Relaxed surfaces of KTi6Sb8 (P6/mmm)

Miller indices refer to the conventional cell with roughly a = 5.7 Å, c = 13.7 Å. A slab's termination, or an adsorbate's site, needn't be the most stable one. Unless it was free, the lattice is the bulk crystal's, which may come from another functional.

A (10-11) slab (3 K, 24 Sb and 18 Ti atoms), relaxed in r2SCAN:
45
Lattice="5.6952 0 0 2.8476 14.666 0 0 0 29.5263" pbc="T T F"
Sb 2.848 1.212 8.045
Sb 5.695 8.465 8.383
Ti 2.848 8.35 8.45
Sb 2.848 5.697 8.957
Sb 5.695 0.811 9.312
Ti 1.508 3.208 9.451
Ti 4.188 3.208 9.451
Ti 4.254 7.632 10.641
Ti 7.136 7.632 10.641
Sb 2.848 10.116 10.575
K 5.695 13.072 10.583
Sb 5.695 5.199 10.685
Ti 5.695 2.513 11.734
Sb 2.848 2.562 11.796
Sb 5.695 9.632 12.119
Sb 2.848 14.497 12.668
Sb 2.848 6.86 13.015
Ti 5.695 6.888 13
Sb 5.695 4.237 13.975
Ti 1.43 1.796 14.14
Ti 4.266 1.796 14.14
Sb 5.695 13.984 14.305
K 2.848 11.349 14.763
Sb 5.695 8.713 15.221
Ti 1.418 6.235 15.387
Ti 4.277 6.235 15.387
Sb 2.848 3.794 15.552
Ti 2.848 1.143 16.527
Sb 5.695 1.171 16.512
Sb 2.848 8.201 16.859
Sb 5.695 13.065 17.407
Sb 5.695 5.469 17.73
Ti 2.848 5.519 17.792
Sb 2.848 2.832 18.841
Ti 1.406 0.399 18.885
Ti 4.289 0.399 18.885
K 5.695 9.625 18.943
Sb 2.848 12.581 18.951
Ti 1.34 4.823 20.075
Ti 4.355 4.823 20.075
Sb 2.848 7.22 20.214
Sb 5.695 2.334 20.57
Sb 5.695 14.233 21.143
Ti 2.848 14.348 21.076
Sb 5.695 6.819 21.481

A (10-12) slab (3 K, 24 Sb and 18 Ti atoms), relaxed in r2SCAN with the first 22 atoms held:
45
Lattice="5.6952 0 0 0 16.9727 0 0 0 30.3313" pbc="T T F"
Ti 1.424 6.066 12.494
Ti 4.271 6.066 12.494
Sb 2.848 14.03 13.132
Sb 2.848 8.449 13.186
K 0 11.24 13.159
Ti 1.424 16.414 13.824
Ti 4.271 16.414 13.824
Sb 0 1.798 14.497
Ti 0 4.632 14.501
Sb 2.848 4.596 14.475
Sb 0 7.494 14.524
Sb 2.848 0.842 15.835
Sb 2.848 12.119 15.807
Ti 2.848 14.98 15.83
Sb 0 15.017 15.856
Ti 1.424 3.199 16.508
Ti 4.271 3.199 16.508
Sb 0 11.164 17.145
Sb 0 5.583 17.2
K 2.848 8.373 17.172
Ti 1.424 13.547 17.837
Ti 4.271 13.547 17.837
Sb 2.848 1.122 7.793
Sb 0 0.254 8.836
K 2.848 15.069 9.632
Ti 1.513 2.371 9.896
Ti 4.182 2.371 9.896
Sb 2.848 4.849 10.244
Ti 2.848 7.484 10.644
Sb 0 7.628 10.614
Ti 0 0.889 11.777
Sb 0 3.762 11.771
Sb 0 15.004 11.825
Sb 2.848 0.981 11.89
Ti 2.848 1.735 18.511
Sb 0 1.753 18.475
Sb 2.848 4.595 18.564
Sb 2.848 15.852 18.584
Sb 2.848 12.01 19.726
Ti 0 12.148 19.695
Sb 0 14.809 20.069
Ti 1.341 0.325 20.439
Ti 4.354 0.325 20.439
Sb 2.848 2.586 21.328
Sb 0 1.774 22.392

A (20-23) slab (5 K, 40 Sb and 30 Ti atoms), relaxed in r2SCAN with the first 36 atoms held:
75
Lattice="5.6952 0 0 2.8476 31.3369 0 0 0 30.0968" pbc="T T F"
Sb 5.695 19.815 12.15
Sb 2.848 30.22 12.128
Sb 2.848 9.411 12.172
Sb 5.695 8.635 13.621
Sb 2.848 19.039 13.599
Sb 5.695 29.443 13.577
Sb 2.848 5.755 13.944
Ti 1.424 0.559 13.958
Ti 4.271 0.559 13.958
Ti 5.695 5.794 13.965
Ti 2.848 16.227 13.958
Sb 5.695 16.267 13.979
Ti 4.271 21.463 13.965
Ti 7.119 21.463 13.965
K 2.848 26.679 13.961
Sb 5.695 2.982 14.324
Sb 2.848 13.387 14.302
Sb 5.695 23.915 14.346
Sb 2.848 2.206 15.773
Sb 5.695 12.61 15.751
Sb 2.848 23.139 15.795
Ti 1.424 4.63 16.139
Ti 4.271 4.63 16.139
K 2.848 9.846 16.135
Ti 1.424 15.063 16.132
Ti 4.271 15.063 16.132
Ti 2.848 20.298 16.139
Sb 5.695 20.259 16.118
Ti 5.695 30.731 16.132
Sb 2.848 30.771 16.153
Sb 5.695 7.082 16.52
Sb 2.848 17.486 16.498
Sb 5.695 27.891 16.475
Sb 5.695 16.71 17.947
Sb 2.848 27.114 17.925
Sb 2.848 6.306 17.969
Sb 2.848 1.463 7.763
Sb 5.695 0.733 8.905
Ti 1.512 2.971 9.689
Ti 4.183 2.971 9.689
Sb 2.848 5.475 9.7
Sb 5.695 8.274 9.722
Ti 2.848 8.149 9.75
K 5.695 30.019 9.957
Sb 5.695 15.702 10.082
Sb 2.848 15.05 11.202
Sb 5.695 4.593 11.369
Ti 5.695 1.728 11.741
Sb 2.848 1.841 11.842
Ti 1.437 6.979 11.767
Ti 4.258 6.979 11.767
Ti 4.34 17.361 11.873
Ti 7.051 17.361 11.873
Sb 2.848 22.671 11.86
K 5.695 12.291 12.026
Ti 5.695 22.553 11.955
Ti 5.695 13.97 18.146
K 5.695 24.225 18.085
Sb 2.848 13.864 18.232
Ti 4.34 19.164 18.224
Ti 7.051 19.164 18.224
Ti 2.848 3.444 18.314
Sb 5.695 3.447 18.279
Ti 4.258 29.553 18.327
Ti 7.133 29.553 18.327
Sb 2.848 0.606 18.746
Sb 2.848 21.476 18.895
Sb 5.695 20.826 20.013
Ti 2.848 28.402 20.345
Ti 1.342 2.275 20.405
Ti 4.354 2.275 20.405
Sb 5.695 28.264 20.376
Sb 2.848 31.094 20.375
Sb 2.848 4.629 20.999
Sb 5.695 3.951 22.166

A (20-23) slab (5 K, 40 Sb and 30 Ti atoms), relaxed in r2SCAN with the first 45 atoms held:
75
Lattice="5.6952 0 0 2.8476 31.3369 0 0 0 30.4403" pbc="T T F"
Sb 5.695 19.815 12.15
Sb 2.848 30.22 12.128
Sb 2.848 9.411 12.172
Sb 5.695 8.635 13.621
Sb 2.848 19.039 13.599
Sb 5.695 29.443 13.577
Sb 2.848 5.755 13.944
Ti 1.424 0.559 13.958
Ti 4.271 0.559 13.958
Ti 5.695 5.794 13.965
Ti 2.848 16.227 13.958
Sb 5.695 16.267 13.979
Ti 4.271 21.463 13.965
Ti 7.119 21.463 13.965
K 2.848 26.679 13.961
Sb 5.695 2.982 14.324
Sb 2.848 13.387 14.302
Sb 5.695 23.915 14.346
Sb 2.848 2.206 15.773
Sb 5.695 12.61 15.751
Sb 2.848 23.139 15.795
Ti 1.424 4.63 16.139
Ti 4.271 4.63 16.139
K 2.848 9.846 16.135
Ti 1.424 15.063 16.132
Ti 4.271 15.063 16.132
Ti 2.848 20.298 16.139
Sb 5.695 20.259 16.118
Ti 5.695 30.731 16.132
Sb 2.848 30.771 16.153
Sb 5.695 7.082 16.52
Sb 2.848 17.486 16.498
Sb 5.695 27.891 16.475
Sb 5.695 16.71 17.947
Sb 2.848 27.114 17.925
Sb 2.848 6.306 17.969
Sb 5.695 3.426 18.292
Ti 2.848 3.465 18.313
Sb 2.848 13.938 18.327
Ti 5.695 13.898 18.306
Ti 4.271 19.134 18.313
Ti 7.119 19.134 18.313
K 5.695 24.35 18.309
Ti 4.271 29.567 18.306
Ti 7.119 29.567 18.306
Sb 2.848 1.47 7.774
Sb 5.695 0.759 8.942
Ti 1.525 3 9.683
Ti 4.17 3 9.683
Sb 2.848 5.451 9.933
K 5.695 30.015 9.95
Sb 5.695 15.684 10.091
Sb 2.848 15.084 11.214
Sb 5.695 4.646 11.373
Ti 5.695 1.77 11.74
Sb 2.848 1.827 11.833
Ti 4.359 17.388 11.848
Ti 7.031 17.388 11.848
Ti 1.519 6.983 11.855
Ti 4.176 6.983 11.855
K 5.695 12.324 12.089
Sb 2.848 0.627 18.731
Sb 2.848 21.562 18.736
Sb 5.695 20.805 20.186
Ti 2.848 28.375 20.308
Sb 2.848 17.985 20.426
Ti 5.695 18.082 20.358
Sb 5.695 28.32 20.38
Sb 2.848 31.086 20.411
Ti 1.416 2.303 20.489
Ti 4.279 2.303 20.489
Sb 2.848 4.794 20.851
Sb 5.695 4.089 22.263
Ti 5.695 1.389 22.599
Sb 2.848 1.37 22.685

A (10-11) slab (3 K, 24 Sb and 18 Ti atoms), relaxed in r2SCAN with the first 19 atoms held:
45
Lattice="5.6952 0 0 2.8476 14.666 0 0 0 30.2871" pbc="T T F"
Sb 2.848 2.712 12.44
Ti 5.695 2.67 12.425
Sb 5.695 9.778 13.217
Sb 2.848 14.578 13.186
Sb 2.848 6.978 13.963
Ti 5.695 7.02 13.978
Ti 1.424 1.841 14.747
Ti 4.271 1.841 14.747
Sb 5.695 4.292 14.75
Sb 5.695 14.025 14.734
K 2.848 11.349 15.524
Sb 2.848 3.739 16.298
Ti 1.424 6.19 16.3
Ti 4.271 6.19 16.3
Sb 5.695 8.672 16.314
Ti 2.848 1.012 17.07
Sb 5.695 1.054 17.085
Sb 5.695 12.919 17.831
Sb 2.848 8.119 17.862
Sb 5.695 4.128 7.787
Ti 2.848 4.086 7.872
Sb 2.848 1.465 8.573
Sb 5.695 8.78 9.415
Ti 2.848 8.747 9.501
Sb 2.848 6.035 9.792
Sb 5.695 0.986 10.095
Ti 1.433 3.481 10.092
Ti 4.262 3.481 10.092
K 5.695 13.052 11.109
Sb 5.695 5.415 11.582
Ti 4.259 7.847 11.636
Ti 7.132 7.847 11.636
Sb 2.848 10.36 11.683
Ti 2.848 5.318 18.644
Sb 5.695 5.336 18.584
Sb 2.848 12.431 19.242
Ti 1.338 0.191 19.322
Ti 4.357 0.191 19.322
Sb 2.848 2.57 19.495
K 5.695 9.567 19.873
Ti 1.328 4.525 20.877
Ti 4.367 4.525 20.877
Sb 5.695 2.049 20.958
Sb 2.848 6.917 21.098
Sb 5.695 6.495 22.329

A (20-21) slab (5 K, 40 Sb and 30 Ti atoms), relaxed in r2SCAN with the first 30 atoms held:
75
Lattice="5.6952 0 0 2.8476 28.0605 0 0 0 28.9272" pbc="T T F"
Sb 5.695 15.239 12.229
Sb 2.848 24.685 12.246
Sb 2.848 8.161 12.635
Ti 5.695 8.205 12.643
Ti 4.271 22.235 12.643
Ti 7.119 22.235 12.643
Sb 5.695 1.064 13.038
Sb 5.695 19.817 13.047
K 2.848 12.73 13.451
Sb 5.695 5.642 13.856
Sb 5.695 24.396 13.864
Ti 1.424 3.225 14.259
Ti 4.271 3.225 14.259
Sb 2.848 17.299 14.267
Ti 5.695 17.255 14.259
Sb 2.848 0.775 14.657
Sb 5.695 10.221 14.673
Ti 1.424 7.771 15.071
Ti 4.271 7.771 15.071
Sb 2.848 21.757 15.063
Ti 5.695 21.801 15.071
Sb 2.848 5.354 15.474
Sb 5.695 14.661 15.466
K 2.848 26.327 15.879
Sb 2.848 9.932 16.292
Sb 5.695 19.239 16.284
Ti 2.848 2.791 16.687
Sb 5.695 2.835 16.695
Ti 4.271 16.822 16.687
Ti 7.119 16.822 16.687
Sb 5.695 9.208 7.834
Ti 2.848 9.095 7.927
Sb 2.848 1.95 8.33
Sb 2.848 6.522 8.718
K 5.695 13.459 9.174
Sb 5.695 17.976 9.421
Ti 1.503 4.109 9.476
Ti 4.192 4.109 9.476
Ti 2.848 17.971 9.519
Sb 5.695 1.701 9.602
Sb 2.848 11.087 9.815
Ti 1.44 8.638 10.19
Ti 4.255 8.638 10.19
Sb 5.695 22.739 10.281
Ti 2.848 22.744 10.364
Sb 5.695 6.232 10.518
Sb 2.848 15.494 10.608
Sb 2.848 20.15 11.15
K 5.695 27.327 11.254
Sb 5.695 10.772 11.458
Ti 5.695 3.665 11.813
Ti 4.267 17.689 11.824
Ti 7.124 17.689 11.824
Sb 2.848 3.725 11.863
Sb 2.848 14.362 17.067
Ti 4.193 21.305 17.429
Ti 7.198 21.305 17.429
Sb 5.695 23.711 17.364
Ti 2.848 7.319 17.523
Sb 5.695 7.331 17.464
Sb 2.848 0.205 18.104
K 5.695 11.773 18.099
Sb 2.848 18.904 18.171
Sb 2.848 23.436 18.631
Sb 2.848 4.765 18.815
Sb 5.695 16.225 19.037
Ti 2.848 16.342 18.957
Ti 1.335 2.4 19.071
Ti 4.361 2.4 19.071
Sb 2.848 28.033 19.378
Sb 2.848 9.317 19.673
Ti 1.331 6.921 19.859
Ti 4.365 6.921 19.859
Sb 5.695 4.502 20.354
Sb 5.695 9.107 20.96

A (30-32) slab (7 K, 56 Sb and 42 Ti atoms), relaxed in r2SCAN with the first 48 atoms held:
105
Lattice="5.6952 0 0 0 42.5935 0 0 0 28.9098" pbc="T T F"
Sb 2.848 19.774 12.056
K 0 26.873 12.056
Sb 2.848 33.972 12.056
Ti 1.424 17.337 12.321
Ti 4.271 17.337 12.321
Sb 0 0.671 12.578
Ti 0 7.822 12.591
Sb 2.848 7.779 12.58
Sb 0 14.868 12.578
Sb 2.848 24.298 13.133
Ti 2.848 31.344 13.12
Sb 0 31.388 13.131
Sb 2.848 38.496 13.133
Ti 1.424 21.83 13.39
Ti 4.271 21.83 13.39
Sb 0 5.195 13.655
K 2.848 12.294 13.655
Sb 0 19.393 13.655
Ti 1.424 2.758 13.92
Ti 4.271 2.758 13.92
Sb 2.848 0.29 14.177
Sb 2.848 28.686 14.177
Sb 0 35.794 14.18
Ti 2.848 35.837 14.19
Sb 0 9.72 14.732
Ti 0 16.766 14.72
Sb 2.848 16.809 14.73
Sb 0 23.917 14.732
Ti 1.424 7.251 14.99
Ti 4.271 7.251 14.99
Sb 2.848 4.814 15.255
Sb 2.848 33.21 15.255
K 0 40.309 15.255
Ti 1.424 30.773 15.519
Ti 4.271 30.773 15.519
Sb 0 14.107 15.777
Sb 2.848 21.215 15.779
Ti 0 21.259 15.789
Sb 0 28.305 15.777
Sb 0 2.231 16.33
Ti 2.848 2.187 16.319
Sb 2.848 9.339 16.332
Sb 2.848 37.735 16.332
Ti 1.424 35.266 16.589
Ti 4.271 35.266 16.589
Sb 0 18.631 16.854
K 2.848 25.73 16.854
Sb 0 32.829 16.854
Sb 0 9.102 7.85
Sb 2.848 1.832 7.919
Ti 2.848 8.986 7.936
Sb 2.848 6.37 8.576
Sb 0 1.508 9.178
Ti 1.503 3.918 9.194
Ti 4.192 3.918 9.194
K 0 13.277 9.432
Sb 0 29.866 9.506
Ti 0 36.99 9.528
Sb 2.848 37.092 9.467
Sb 2.848 10.864 9.938
Sb 0 17.905 9.967
Ti 2.848 17.851 10.073
Ti 1.44 8.396 10.168
Ti 4.255 8.396 10.168
Sb 0 34.381 10.195
Sb 0 5.975 10.357
K 2.848 41.616 10.664
Sb 2.848 29.524 10.753
Ti 1.348 31.938 10.804
Ti 4.347 31.938 10.804
Sb 2.848 15.272 10.915
Sb 0 22.369 11.037
Ti 2.848 22.402 11.167
Ti 0 3.337 11.503
Sb 0 38.887 11.522
Sb 2.848 3.397 11.555
Sb 0 10.455 11.554
Ti 1.403 36.402 11.778
Ti 4.292 36.402 11.778
Ti 1.434 16.202 17.137
Ti 4.262 16.202 17.137
Sb 0 6.679 17.354
Ti 2.848 6.664 17.412
Sb 2.848 13.723 17.373
Sb 2.848 42.124 17.605
Ti 0 30.231 17.744
Sb 0 37.41 17.691
Sb 2.848 30.139 17.855
Ti 1.498 20.653 18.114
Ti 4.197 20.653 18.114
K 0 11.084 18.237
Sb 0 23.066 18.155
Sb 2.848 4.044 18.553
Ti 1.334 1.671 18.681
Ti 4.361 1.671 18.681
Sb 2.848 18.21 18.716
Sb 0 41.828 18.872
Sb 0 15.49 19.447
Ti 2.848 15.602 19.375
Sb 2.848 22.729 19.404
Ti 1.331 6.136 19.721
Ti 4.364 6.136 19.721
Sb 2.848 8.539 19.669
Sb 0 3.695 20.083
Sb 0 8.257 20.942

A (20-21) slab (5 K, 40 Sb and 30 Ti atoms), relaxed in r2SCAN with the first 36 atoms held:
75
Lattice="5.6952 0 0 2.8476 28.0605 0 0 0 29.7311" pbc="T T F"
Sb 2.848 8.161 12.232
Ti 5.695 8.205 12.24
Ti 4.271 22.235 12.24
Ti 7.119 22.235 12.24
Sb 5.695 1.064 12.635
Sb 5.695 19.817 12.644
K 2.848 12.73 13.048
Sb 5.695 5.642 13.453
Sb 5.695 24.396 13.461
Ti 1.424 3.225 13.856
Ti 4.271 3.225 13.856
Sb 2.848 17.299 13.864
Ti 5.695 17.255 13.856
Sb 2.848 0.775 14.254
Sb 5.695 10.221 14.27
Ti 1.424 7.771 14.668
Ti 4.271 7.771 14.668
Sb 2.848 21.757 14.66
Ti 5.695 21.801 14.668
Sb 2.848 5.354 15.071
Sb 5.695 14.661 15.063
K 2.848 26.327 15.476
Sb 2.848 9.932 15.889
Sb 5.695 19.239 15.881
Ti 2.848 2.791 16.284
Sb 5.695 2.835 16.292
Ti 4.271 16.822 16.284
Ti 7.119 16.822 16.284
Sb 2.848 14.372 16.682
Sb 5.695 23.818 16.698
Ti 2.848 7.338 17.096
Sb 5.695 7.294 17.088
Ti 4.271 21.368 17.096
Ti 7.119 21.368 17.096
Sb 2.848 0.197 17.491
Sb 2.848 18.95 17.499
Sb 2.848 1.875 7.982
Sb 2.848 6.473 8.53
K 5.695 13.474 8.771
Ti 1.518 4.069 9.068
Ti 4.177 4.069 9.068
Sb 5.695 1.673 9.261
Sb 2.848 10.95 9.423
Ti 1.515 8.554 9.843
Ti 4.181 8.554 9.843
Sb 5.695 6.213 10.142
Sb 2.848 15.642 10.267
Sb 5.695 10.733 10.841
K 5.695 27.308 10.917
Sb 2.848 20.159 11.011
Ti 5.695 3.671 11.409
Sb 2.848 3.666 11.466
Ti 4.18 17.754 11.488
Ti 7.21 17.754 11.488
Sb 5.695 15.368 11.629
Sb 2.848 24.628 12.008
K 5.695 11.824 17.663
Sb 2.848 23.547 18.344
Sb 2.848 4.775 18.376
Ti 2.848 16.379 18.543
Ti 1.414 2.373 18.723
Ti 4.281 2.373 18.723
Sb 5.695 16.418 18.67
Sb 2.848 9.385 19.112
Sb 2.848 27.928 19.052
Ti 2.848 21.016 19.362
Ti 1.413 6.922 19.531
Ti 4.282 6.922 19.531
Sb 5.695 20.959 19.459
Sb 5.695 4.444 20.264
Sb 5.695 9.164 20.686
Sb 2.848 1.78 21.041
Ti 5.695 1.798 20.955
Ti 5.695 6.696 21.82
Sb 2.848 6.673 21.911

A (30-32) slab (7 K, 56 Sb and 42 Ti atoms), relaxed in r2SCAN with the first 58 atoms held:
105
Lattice="5.6952 0 0 0 42.5935 0 0 0 29.9668" pbc="T T F"
Sb 2.848 15.249 12.036
Sb 0 22.357 12.038
Ti 2.848 22.401 12.048
Sb 2.848 29.447 12.036
Ti 0 3.33 12.578
Sb 2.848 3.373 12.588
Sb 0 10.481 12.591
Sb 0 38.877 12.591
Ti 1.424 36.408 12.848
Ti 4.271 36.408 12.848
Sb 2.848 19.774 13.113
K 0 26.873 13.113
Sb 2.848 33.972 13.113
Ti 1.424 17.337 13.378
Ti 4.271 17.337 13.378
Sb 0 0.671 13.635
Ti 0 7.822 13.648
Sb 2.848 7.779 13.637
Sb 0 14.868 13.635
Sb 2.848 24.298 14.19
Ti 2.848 31.344 14.177
Sb 0 31.388 14.188
Sb 2.848 38.496 14.19
Ti 1.424 21.83 14.447
Ti 4.271 21.83 14.447
Sb 0 5.195 14.712
K 2.848 12.294 14.712
Sb 0 19.393 14.712
Ti 1.424 2.758 14.977
Ti 4.271 2.758 14.977
Sb 2.848 0.29 15.234
Sb 2.848 28.686 15.234
Sb 0 35.794 15.237
Ti 2.848 35.837 15.247
Sb 0 9.72 15.789
Ti 0 16.766 15.777
Sb 2.848 16.809 15.787
Sb 0 23.917 15.789
Ti 1.424 7.251 16.047
Ti 4.271 7.251 16.047
Sb 2.848 4.814 16.312
Sb 2.848 33.21 16.312
K 0 40.309 16.312
Ti 1.424 30.773 16.576
Ti 4.271 30.773 16.576
Sb 0 14.107 16.834
Sb 2.848 21.215 16.836
Ti 0 21.259 16.846
Sb 0 28.305 16.834
Sb 0 2.231 17.387
Ti 2.848 2.187 17.376
Sb 2.848 9.339 17.389
Sb 2.848 37.735 17.389
Ti 1.424 35.266 17.646
Ti 4.271 35.266 17.646
Sb 0 18.631 17.911
K 2.848 25.73 17.911
Sb 0 32.829 17.911
Sb 0 4.259 7.811
Ti 2.848 4.227 7.903
Sb 2.848 1.7 8.89
Sb 0 9.061 8.907
Ti 2.848 9.036 9.008
Sb 2.848 32.326 9.423
Ti 0 32.288 9.492
Sb 2.848 6.376 9.601
Ti 1.433 3.875 10.174
Ti 4.262 3.875 10.174
Sb 0 1.392 10.456
K 0 13.316 10.485
Sb 0 29.752 10.464
Sb 2.848 37.061 10.521
Ti 0 37.042 10.603
Sb 2.848 10.884 10.992
Sb 0 17.904 11.022
Ti 2.848 17.834 11.135
Ti 1.436 8.388 11.228
Ti 4.259 8.388 11.228
Sb 0 34.399 11.244
Sb 0 5.964 11.441
Ti 1.408 31.909 11.78
Ti 4.287 31.909 11.78
K 2.848 41.5 11.757
Ti 1.502 16.218 18.096
Ti 4.193 16.218 18.096
Sb 2.848 13.791 18.264
Sb 0 6.672 18.408
Ti 2.848 6.66 18.465
Sb 0 37.43 18.711
Sb 2.848 42.127 18.655
K 0 11.052 19.215
Ti 1.511 20.673 19.182
Ti 4.184 20.673 19.182
Sb 0 23.068 19.192
Sb 2.848 18.237 19.493
Sb 2.848 4.045 19.601
Ti 1.333 1.676 19.74
Ti 4.362 1.676 19.74
Sb 0 41.833 19.936
Sb 2.848 22.775 20.435
Sb 2.848 8.533 20.724
Ti 1.331 6.128 20.777
Ti 4.364 6.128 20.777
Sb 0 3.692 21.154
Sb 0 8.254 21.991
